Relaxed surfaces of MgGeAs2 (I-42d)

Miller indices refer to the conventional cell with roughly a = 6.0 Å, c = 11.1 Å. A slab's termination, or an adsorbate's site, needn't be the most stable one. Unless it was free, the lattice is the bulk crystal's, which may come from another functional.

A (110) slab with H2O added as an adsorbate (8 As, 4 Ge, 2 H, 4 Mg and 1 O atoms), relaxed in r2SCAN+rVV10 with the first 8 atoms held:
19
Lattice="6.9413 0 0 -1.8447 6.6917 0 0 0 20.8396" pbc="T T F"
As 2.805 5.971 5.587
As -0.021 2.412 5.938
Mg 2.384 3.509 6.367
Ge 6.617 0.061 6.485
As -0.635 5.728 8.021
Mg 1.867 6.622 7.981
Ge -0.826 3.285 8.056
As 3.807 2.52 8.276
As 0.308 2.525 10.068
Ge 2.622 3.281 10.269
As 2.821 5.728 10.335
Mg -1.605 6.602 10.343
Ge 3.133 0.06 11.866
Mg -0.9 3.315 12.248
As 3.485 2.408 12.374
As -0.667 5.908 12.732
H 0.359 1.37 13.476
H 1.24 2.614 13.468
O 0.297 2.351 13.568

A (110) slab (8 As, 4 Ge and 4 Mg atoms), relaxed in r2SCAN+rVV10 with the first 8 atoms held:
16
Lattice="6.9413 0 0 -1.8447 6.6917 0 0 0 20.8396" pbc="T T F"
As 2.805 5.971 5.587
As -0.021 2.412 5.938
Mg 2.384 3.509 6.367
Ge 6.617 0.061 6.485
As -0.635 5.728 8.021
Mg 1.867 6.622 7.981
Ge -0.826 3.285 8.056
As 3.807 2.52 8.276
As 0.34 2.52 10.061
Ge 2.648 3.286 10.284
As 2.834 5.729 10.318
Mg -1.607 6.622 10.357
Ge 3.147 0.066 11.854
Mg 5.861 3.514 11.97
As 3.458 2.415 12.401
As -0.665 5.976 12.751
